Relaxed point defects in GeSbTe3 (R-3)

Each is one defect in a periodic cell, named by the atoms that it adds and removes. Nearby atoms may have rearranged, and its site needn't be the most stable one. Unless it was free, the lattice is the bulk crystal's, which may come from another functional.

One Sb vacancy (Ge14Sb13Te42), relaxed in r2SCAN+rVV10:
69
Lattice="3.6343 10.4914 -7.1493 -7.2687 8.3932 7.1493 10.903 2.0983 7.1493" pbc="T T T"
Ge 3.634 10.495 -5.925
Te 1.199 6.304 -1.971
Te 4.822 8.498 -1.969
Te 1.31 10.464 -1.968
Te 8.482 10.482 -1.973
Te 4.769 12.521 -1.968
Te 1.221 14.7 -1.97
Ge 3.696 6.321 -1.227
Ge -0.012 12.528 -1.228
Ge 7.218 12.635 -1.227
Sb 0.004 4.263 0.045
Sb 0.223 8.527 -0.013
Sb 7.045 8.525 -0.018
Sb 10.848 10.467 0.046
Sb 3.635 14.434 -0.017
Sb 0.052 16.756 0.047
Ge 3.582 6.332 1.19
Ge 7.267 12.532 1.19
Ge 0.055 12.622 1.189
Te 6.076 6.362 1.941
Te 2.456 8.513 1.923
Te -1.165 10.448 1.943
Te 5.945 10.465 1.925
Te 2.507 12.508 1.921
Te 5.995 14.677 1.941
Te -1.246 2.149 2.004
Te 2.414 4.131 1.977
Te -1.135 6.328 2.007
Te 9.626 8.447 2.006
Te 13.302 10.442 2.004
Te 9.757 12.621 1.977
Te -1.268 14.733 1.977
Te 2.41 16.71 2.005
Te -1.155 18.895 2.005
Te 8.421 2.08 5.19
Te 4.892 4.279 5.178
Te 1.256 6.229 5.154
Te 8.528 6.29 5.185
Te -2.453 8.359 5.184
Te 4.781 8.395 5.178
Te -6.047 10.555 5.189
Te 1.243 10.555 5.18
Te 8.521 10.569 5.155
Te -2.379 12.514 5.176
Te 4.882 12.537 5.18
Te 1.128 14.689 5.154
Te 8.388 14.693 5.177
Te 4.828 16.835 5.184
Te 8.527 18.849 5.19
Ge 0.032 8.371 5.942
Ge 7.276 8.439 5.942
Ge 3.595 14.677 5.942
Sb 3.586 6.277 7.11
Sb 0.006 12.646 7.111
Sb 7.31 12.561 7.112
Sb 7.27 4.201 7.169
Sb -3.634 10.494 7.167
Sb 3.634 10.493 7.163
Sb 7.267 16.789 7.167
Ge -0.022 8.373 8.364
Ge 7.302 8.39 8.364
Ge 3.623 14.722 8.364
Te 6.03 6.249 9.124
Te 2.464 8.392 9.128
Te -1.242 10.545 9.122
Te 6.042 10.534 9.128
Te 2.397 12.559 9.127
Te 6.114 14.692 9.122
Ge 3.634 10.495 13.106
